Relaxed structures from a DFT study of Ru(PhEt)(chd) adsorbed on Ru(0001) precovered with 3.8 NH per nm²

They can include metastable forms and reference structures, such as a clean host or a free molecule. Learned potentials proposed many of the starting structures, and made any amorphous part.

A slab (C14H24N6Ru101), relaxed in rev-vdW-DF2 with the first 50 atoms held:
145
Lattice="13.5531 0 0 -6.7765 11.7373 0 0 0 27.5" pbc="T T F"
Ru 0 1.565 6
Ru 2.711 1.565 6
Ru 5.421 1.565 6
Ru 8.132 1.565 6
Ru 10.842 1.565 6
Ru -1.355 3.912 6
Ru 1.355 3.912 6
Ru 4.066 3.912 6
Ru 6.777 3.912 6
Ru 9.487 3.912 6
Ru -2.711 6.26 6
Ru 0 6.26 6
Ru 2.711 6.26 6
Ru 5.421 6.26 6
Ru 8.132 6.26 6
Ru -4.066 8.607 6
Ru -1.355 8.607 6
Ru 1.355 8.607 6
Ru 4.066 8.607 6
Ru 6.776 8.607 6
Ru -5.421 10.955 6
Ru -2.711 10.955 6
Ru 0 10.955 6
Ru 2.711 10.955 6
Ru 5.421 10.955 6
Ru 1.355 0.782 8.138
Ru 4.066 0.782 8.138
Ru 6.777 0.782 8.138
Ru 9.487 0.782 8.138
Ru 12.198 0.782 8.138
Ru 0 3.13 8.138
Ru 2.711 3.13 8.138
Ru 5.421 3.13 8.138
Ru 8.132 3.13 8.138
Ru 10.843 3.13 8.138
Ru -1.355 5.477 8.138
Ru 1.355 5.477 8.138
Ru 4.066 5.477 8.138
Ru 6.777 5.477 8.138
Ru 9.487 5.477 8.138
Ru -2.711 7.825 8.138
Ru 0 7.825 8.138
Ru 2.711 7.825 8.138
Ru 5.421 7.825 8.138
Ru 8.132 7.825 8.138
Ru -4.066 10.172 8.138
Ru -1.355 10.172 8.138
Ru 1.355 10.172 8.138
Ru 4.066 10.172 8.138
Ru 6.777 10.172 8.138
Ru 2.704 1.568 10.228
Ru 8.143 1.571 10.244
Ru -1.356 8.59 10.248
Ru 4.068 8.604 10.244
Ru 0.016 1.565 10.294
Ru 5.421 1.559 10.291
Ru 10.844 1.556 10.265
Ru -1.346 3.917 10.26
Ru 1.354 3.897 10.302
Ru 4.056 3.892 10.276
Ru 6.785 3.91 10.254
Ru 9.468 3.896 10.286
Ru -2.698 6.286 10.3
Ru -0.007 6.256 10.28
Ru 2.706 6.273 10.277
Ru 5.434 6.271 10.291
Ru 8.131 6.261 10.286
Ru -4.058 8.6 10.257
Ru 1.36 8.587 10.29
Ru 6.773 8.591 10.293
Ru -5.409 10.971 10.278
Ru -2.706 10.959 10.292
Ru -0.006 10.96 10.274
Ru 2.73 10.957 10.291
Ru 5.408 10.951 10.283
Ru 12.21 0.719 12.335
Ru 10.848 3.135 12.317
Ru 4.026 5.436 12.317
Ru 1.408 5.499 12.33
Ru 9.498 5.475 12.322
Ru 1.362 10.169 12.311
Ru 6.793 10.229 12.324
Ru 1.32 0.725 12.411
Ru 4.137 0.743 12.409
Ru 6.719 0.719 12.408
Ru 9.527 0.738 12.39
Ru -0.006 3.131 12.416
Ru 2.737 3.191 12.408
Ru 5.401 3.152 12.378
Ru -1.371 5.467 12.427
Ru 6.772 5.556 12.414
Ru 0.063 7.809 12.391
Ru 2.645 7.786 12.406
Ru 5.493 7.783 12.424
Ru 8.062 7.79 12.415
Ru -4.095 10.182 12.378
Ru -1.327 10.262 12.406
Ru 4.07 10.26 12.415
Ru 8.133 3.137 12.46
Ru -2.709 7.825 12.467
N 8.143 1.469 13.632
N 2.728 1.554 13.594
N 6.723 3.986 13.649
N -4.153 8.62 13.648
N 4.063 8.613 13.57
N -1.258 8.659 13.628
C -1.248 2.554 14.518
C 11.03 3.267 14.513
C -2.465 4.73 14.497
H 2.783 1.511 14.619
H 1.623 5.954 14.575
H 4.073 8.621 14.596
H 8.059 1.418 14.655
H 12.29 1.469 14.684
H 10.098 2.747 14.741
C 0.02 3.259 14.711
H 6.679 3.976 14.674
H 10.153 5.284 14.666
C -1.198 5.436 14.707
H -4.172 8.669 14.672
H -1.255 8.756 14.651
H 0.875 2.659 15.019
H -1.247 6.481 15.015
C -0.013 4.668 15.086
H 2.793 3.922 15.311
C 1.227 5.417 15.48
C 2.357 4.588 16.074
H 0.928 6.235 16.159
Ru -1.476 3.869 16.403
H 3.167 5.248 16.419
H 2.017 3.983 16.927
H -3.173 5.691 17.721
H 12.594 1.461 17.786
H 10.112 1.573 17.932
C -2.681 4.735 17.938
C 12.085 2.414 17.973
H 9.036 3.622 17.969
C -0.632 3.529 18.325
C -1.29 4.797 18.301
H -0.736 5.73 18.435
C 10.68 2.296 18.538
H 0.446 3.45 18.482
C 9.975 3.669 18.544
H 10.724 1.872 19.559
H 9.69 3.961 19.572

A slab (C14H24N6Ru101), relaxed in rev-vdW-DF2 with the first 50 atoms held:
145
Lattice="13.5531 0 0 -6.7765 11.7373 0 0 0 27.5" pbc="T T F"
Ru 0 1.565 6
Ru 2.711 1.565 6
Ru 5.421 1.565 6
Ru 8.132 1.565 6
Ru 10.842 1.565 6
Ru -1.355 3.912 6
Ru 1.355 3.912 6
Ru 4.066 3.912 6
Ru 6.777 3.912 6
Ru 9.487 3.912 6
Ru -2.711 6.26 6
Ru 0 6.26 6
Ru 2.711 6.26 6
Ru 5.421 6.26 6
Ru 8.132 6.26 6
Ru -4.066 8.607 6
Ru -1.355 8.607 6
Ru 1.355 8.607 6
Ru 4.066 8.607 6
Ru 6.776 8.607 6
Ru -5.421 10.955 6
Ru -2.711 10.955 6
Ru 0 10.955 6
Ru 2.711 10.955 6
Ru 5.421 10.955 6
Ru 1.355 0.782 8.138
Ru 4.066 0.782 8.138
Ru 6.777 0.782 8.138
Ru 9.487 0.782 8.138
Ru 12.198 0.782 8.138
Ru 0 3.13 8.138
Ru 2.711 3.13 8.138
Ru 5.421 3.13 8.138
Ru 8.132 3.13 8.138
Ru 10.843 3.13 8.138
Ru -1.355 5.477 8.138
Ru 1.355 5.477 8.138
Ru 4.066 5.477 8.138
Ru 6.777 5.477 8.138
Ru 9.487 5.477 8.138
Ru -2.711 7.825 8.138
Ru 0 7.825 8.138
Ru 2.711 7.825 8.138
Ru 5.421 7.825 8.138
Ru 8.132 7.825 8.138
Ru -4.066 10.172 8.138
Ru -1.355 10.172 8.138
Ru 1.355 10.172 8.138
Ru 4.066 10.172 8.138
Ru 6.777 10.172 8.138
Ru 2.705 1.566 10.223
Ru 8.14 1.57 10.238
Ru -4.063 8.607 10.246
Ru 0.015 1.565 10.296
Ru 5.421 1.566 10.296
Ru 10.845 1.556 10.265
Ru -1.349 3.924 10.265
Ru 1.352 3.889 10.299
Ru 4.057 3.893 10.28
Ru 6.787 3.909 10.256
Ru 9.468 3.893 10.289
Ru -2.7 6.277 10.279
Ru -0.01 6.258 10.281
Ru 2.705 6.282 10.289
Ru 5.435 6.265 10.285
Ru 8.131 6.265 10.294
Ru -1.358 8.59 10.277
Ru 1.36 8.593 10.255
Ru 4.061 8.597 10.255
Ru 6.778 8.592 10.294
Ru -5.401 10.966 10.288
Ru -2.723 10.966 10.28
Ru 0.01 10.965 10.264
Ru 2.715 10.95 10.29
Ru 5.414 10.953 10.276
Ru 12.207 0.72 12.333
Ru 10.849 3.132 12.325
Ru 1.405 5.449 12.325
Ru 4.021 5.454 12.321
Ru 9.49 5.463 12.32
Ru -1.354 10.236 12.318
Ru 6.793 10.232 12.327
Ru 1.321 0.726 12.413
Ru 4.144 0.741 12.41
Ru 6.726 0.709 12.41
Ru 9.52 0.731 12.389
Ru -0.009 3.133 12.415
Ru 2.741 3.209 12.413
Ru 5.394 3.151 12.383
Ru -1.362 5.508 12.422
Ru 6.776 5.559 12.415
Ru -2.648 7.814 12.397
Ru -0.064 7.815 12.393
Ru 5.499 7.785 12.419
Ru 8.068 7.787 12.419
Ru -4.061 10.171 12.386
Ru 1.328 10.183 12.375
Ru 4.096 10.261 12.415
Ru 8.134 3.135 12.464
Ru 2.712 7.8 12.47
N 8.143 1.472 13.634
N 2.735 1.564 13.583
N 6.721 3.988 13.645
N -4.06 8.577 13.612
N 1.267 8.62 13.643
N 4.161 8.645 13.617
C -1.255 2.562 14.532
C 11.019 3.266 14.527
C -2.49 4.727 14.514
H 1.624 5.935 14.512
H 2.798 1.523 14.608
H -4.074 8.598 14.637
H 4.186 8.69 14.641
H 8.053 1.414 14.656
H 12.29 1.478 14.7
H 10.091 2.738 14.749
C 0.007 3.276 14.715
H 6.676 3.982 14.67
H 10.122 5.274 14.674
C -1.23 5.445 14.713
H 1.262 8.684 14.667
H 0.869 2.686 15.02
H -1.284 6.495 15.007
C -0.034 4.688 15.075
H 2.768 3.936 15.342
C 1.21 5.446 15.439
C 2.333 4.637 16.074
H 0.914 6.296 16.08
Ru -1.485 3.894 16.413
H 3.146 5.306 16.392
H 1.984 4.072 16.95
H -3.193 5.722 17.704
H 12.594 1.505 17.83
C -2.697 4.772 17.935
H 10.112 1.603 17.977
C 12.08 2.458 18.002
H 9.027 3.647 17.969
C -0.643 3.581 18.342
C -1.308 4.845 18.3
H -0.759 5.783 18.423
H 0.434 3.51 18.503
C 9.962 3.708 18.55
C 10.676 2.341 18.57
H 10.723 1.936 19.599
H 9.668 4.015 19.571

A slab (C14H24N6Ru101), relaxed in rev-vdW-DF2 with the first 50 atoms held:
145
Lattice="13.5531 0 0 -6.7765 11.7373 0 0 0 27.5" pbc="T T F"
Ru 0 1.565 6
Ru 2.711 1.565 6
Ru 5.421 1.565 6
Ru 8.132 1.565 6
Ru 10.842 1.565 6
Ru -1.355 3.912 6
Ru 1.355 3.912 6
Ru 4.066 3.912 6
Ru 6.777 3.912 6
Ru 9.487 3.912 6
Ru -2.711 6.26 6
Ru 0 6.26 6
Ru 2.711 6.26 6
Ru 5.421 6.26 6
Ru 8.132 6.26 6
Ru -4.066 8.607 6
Ru -1.355 8.607 6
Ru 1.355 8.607 6
Ru 4.066 8.607 6
Ru 6.776 8.607 6
Ru -5.421 10.955 6
Ru -2.711 10.955 6
Ru 0 10.955 6
Ru 2.711 10.955 6
Ru 5.421 10.955 6
Ru 1.355 0.782 8.138
Ru 4.066 0.782 8.138
Ru 6.777 0.782 8.138
Ru 9.487 0.782 8.138
Ru 12.198 0.782 8.138
Ru 0 3.13 8.138
Ru 2.711 3.13 8.138
Ru 5.421 3.13 8.138
Ru 8.132 3.13 8.138
Ru 10.843 3.13 8.138
Ru -1.355 5.477 8.138
Ru 1.355 5.477 8.138
Ru 4.066 5.477 8.138
Ru 6.777 5.477 8.138
Ru 9.487 5.477 8.138
Ru -2.711 7.825 8.138
Ru 0 7.825 8.138
Ru 2.711 7.825 8.138
Ru 5.421 7.825 8.138
Ru 8.132 7.825 8.138
Ru -4.066 10.172 8.138
Ru -1.355 10.172 8.138
Ru 1.355 10.172 8.138
Ru 4.066 10.172 8.138
Ru 6.777 10.172 8.138
Ru 8.137 1.576 10.243
Ru -1.354 8.594 10.239
Ru 4.066 8.605 10.24
Ru -5.412 10.962 10.248
Ru 0.015 1.567 10.285
Ru 2.705 1.571 10.251
Ru 5.437 1.571 10.281
Ru 10.837 1.56 10.26
Ru -1.341 3.914 10.263
Ru 1.349 3.906 10.284
Ru 4.068 3.902 10.272
Ru 6.782 3.905 10.252
Ru 9.471 3.897 10.291
Ru -2.696 6.284 10.302
Ru -0.003 6.253 10.277
Ru 2.706 6.273 10.284
Ru 5.432 6.268 10.295
Ru 8.129 6.254 10.284
Ru -4.051 8.606 10.265
Ru 1.358 8.586 10.291
Ru 6.77 8.599 10.295
Ru -2.719 10.936 10.298
Ru 5.41 10.944 10.287
Ru -0.008 10.959 10.281
Ru 2.724 10.957 10.293
Ru 4.12 0.802 12.333
Ru 12.151 0.751 12.321
Ru 2.735 3.099 12.33
Ru 10.855 3.133 12.321
Ru 1.402 5.507 12.33
Ru 4.037 5.45 12.315
Ru 9.498 5.476 12.319
Ru 1.358 10.169 12.312
Ru 6.71 0.707 12.411
Ru 9.533 0.732 12.393
Ru 1.38 0.812 12.381
Ru 0.032 3.108 12.411
Ru 5.324 3.11 12.409
Ru -1.365 5.455 12.44
Ru 6.77 5.563 12.418
Ru 0.072 7.799 12.392
Ru 2.644 7.786 12.411
Ru 5.496 7.792 12.424
Ru 8.072 7.764 12.412
Ru 4.076 10.25 12.415
Ru 6.764 10.203 12.377
Ru -1.339 10.256 12.407
Ru 8.128 3.128 12.455
Ru -2.701 7.824 12.456
Ru -4.088 10.191 12.475
N 8.138 1.456 13.622
N 6.689 3.97 13.615
N 4.059 8.607 13.58
N -1.25 8.654 13.622
N -4.123 8.537 13.665
N -5.487 11.042 13.676
C -1.251 2.531 14.515
C 11.059 3.298 14.524
C -2.377 4.759 14.514
H 1.758 5.817 14.535
H 8.054 1.391 14.644
H 6.633 3.958 14.64
H 4.072 8.615 14.606
H -1.257 8.745 14.646
H 12.238 1.445 14.673
C 0.047 3.177 14.703
H 10.27 5.347 14.707
C -1.076 5.409 14.705
H -4.151 8.57 14.691
H -5.497 11.022 14.702
H 10.108 2.817 14.756
H 0.884 2.541 14.994
H -1.071 6.454 15.021
C 0.08 4.589 15.067
H 2.831 3.686 15.203
C 1.361 5.276 15.439
C 2.469 4.383 15.978
H 1.121 6.092 16.143
H 3.33 4.996 16.283
Ru -1.4 3.856 16.405
H 2.135 3.797 16.848
H -3.023 5.741 17.725
H 12.624 1.45 17.815
C -2.555 4.774 17.947
H 10.146 1.64 17.989
C 12.145 2.42 17.994
H 9.129 3.719 18.037
C -0.536 3.515 18.318
C -1.156 4.802 18.286
H -0.573 5.719 18.397
H 0.542 3.408 18.456
C 10.745 2.35 18.582
C 10.083 3.744 18.587
H 10.791 1.932 19.605
H 9.834 4.057 19.618

A slab (C14H24N6Ru101), relaxed in rev-vdW-DF2 with the first 50 atoms held:
145
Lattice="13.5531 0 0 -6.7765 11.7373 0 0 0 27.5" pbc="T T F"
Ru 0 1.565 6
Ru 2.711 1.565 6
Ru 5.421 1.565 6
Ru 8.132 1.565 6
Ru 10.842 1.565 6
Ru -1.355 3.912 6
Ru 1.355 3.912 6
Ru 4.066 3.912 6
Ru 6.777 3.912 6
Ru 9.487 3.912 6
Ru -2.711 6.26 6
Ru 0 6.26 6
Ru 2.711 6.26 6
Ru 5.421 6.26 6
Ru 8.132 6.26 6
Ru -4.066 8.607 6
Ru -1.355 8.607 6
Ru 1.355 8.607 6
Ru 4.066 8.607 6
Ru 6.776 8.607 6
Ru -5.421 10.955 6
Ru -2.711 10.955 6
Ru 0 10.955 6
Ru 2.711 10.955 6
Ru 5.421 10.955 6
Ru 1.355 0.782 8.138
Ru 4.066 0.782 8.138
Ru 6.777 0.782 8.138
Ru 9.487 0.782 8.138
Ru 12.198 0.782 8.138
Ru 0 3.13 8.138
Ru 2.711 3.13 8.138
Ru 5.421 3.13 8.138
Ru 8.132 3.13 8.138
Ru 10.843 3.13 8.138
Ru -1.355 5.477 8.138
Ru 1.355 5.477 8.138
Ru 4.066 5.477 8.138
Ru 6.777 5.477 8.138
Ru 9.487 5.477 8.138
Ru -2.711 7.825 8.138
Ru 0 7.825 8.138
Ru 2.711 7.825 8.138
Ru 5.421 7.825 8.138
Ru 8.132 7.825 8.138
Ru -4.066 10.172 8.138
Ru -1.355 10.172 8.138
Ru 1.355 10.172 8.138
Ru 4.066 10.172 8.138
Ru 6.777 10.172 8.138
Ru 2.713 1.563 10.248
Ru 0 6.263 10.247
Ru 0 10.954 10.227
Ru 5.422 10.957 10.231
Ru 0 1.542 10.293
Ru 5.425 1.544 10.292
Ru 8.12 1.554 10.28
Ru 10.861 1.56 10.283
Ru -1.36 3.927 10.27
Ru 1.368 3.921 10.293
Ru 4.057 3.917 10.282
Ru 6.786 3.936 10.282
Ru 9.494 3.919 10.27
Ru -2.71 6.244 10.297
Ru 2.712 6.242 10.294
Ru 8.129 6.245 10.252
Ru 5.432 6.251 10.261
Ru -4.075 8.6 10.262
Ru -1.335 8.62 10.29
Ru 1.342 8.62 10.287
Ru 4.077 8.624 10.278
Ru 6.78 8.61 10.3
Ru -5.435 10.952 10.28
Ru -2.692 10.961 10.287
Ru 2.712 10.95 10.3
Ru 9.492 0.832 12.325
Ru -0.049 3.095 12.326
Ru 5.485 3.115 12.329
Ru 8.124 3.077 12.336
Ru 10.854 3.131 12.347
Ru -2.698 7.886 12.325
Ru 2.715 7.89 12.326
Ru -4.061 10.112 12.332
Ru 1.355 0.775 12.392
Ru 4.072 0.785 12.39
Ru 6.772 0.888 12.419
Ru 12.207 0.87 12.424
Ru 2.711 3.211 12.418
Ru -1.426 5.431 12.417
Ru 1.425 5.435 12.423
Ru 3.992 5.437 12.422
Ru 9.562 5.438 12.414
Ru 0 7.819 12.391
Ru 5.393 7.831 12.383
Ru 8.16 7.923 12.417
Ru -1.427 10.138 12.414
Ru 1.434 10.125 12.417
Ru 4.001 10.124 12.416
Ru 6.843 10.142 12.417
Ru 6.775 5.446 12.479
N 0.004 10.973 13.546
N 2.71 1.602 13.621
N -0.004 6.215 13.604
N 5.331 6.266 13.648
N 8.226 6.298 13.609
N 5.414 10.966 13.582
H 2.711 1.609 14.647
H -0.021 6.195 14.63
H 8.245 6.341 14.634
H 0.029 10.97 14.577
H 5.435 10.98 14.608
H 5.31 6.287 14.674
H 3.464 9.402 15.463
H -2.559 10.276 15.53
H 1.776 7.563 15.69
C 2.466 9.626 15.844
H 4.733 0.199 15.882
C 1.511 8.581 15.988
H 2.888 11.729 16.217
C 2.137 10.938 16.269
C -2.441 11.014 16.338
C 0.2 8.875 16.461
H -0.541 8.078 16.563
H -3.44 11.236 16.743
C 0.844 11.233 16.79
C -0.131 10.187 16.905
H 7.377 0.506 17.121
C -1.506 10.495 17.439
H -1.931 9.585 17.893
Ru 1.724 9.565 17.962
H -1.418 11.242 18.244
H 4.289 10.415 18.829
H 3.865 7.919 18.907
C 3.138 8.646 19.277
C 3.36 10.066 19.294
H 1.478 7.224 19.588
C 1.815 8.261 19.654
C 0.956 9.366 19.98
H -0.11 9.133 20.084
H 9.687 0.226 20.192
C 2.882 10.899 20.471
H 0.768 11.341 20.801
C 1.457 10.484 20.877
H 3.583 10.784 21.32
H 1.427 10.159 21.934
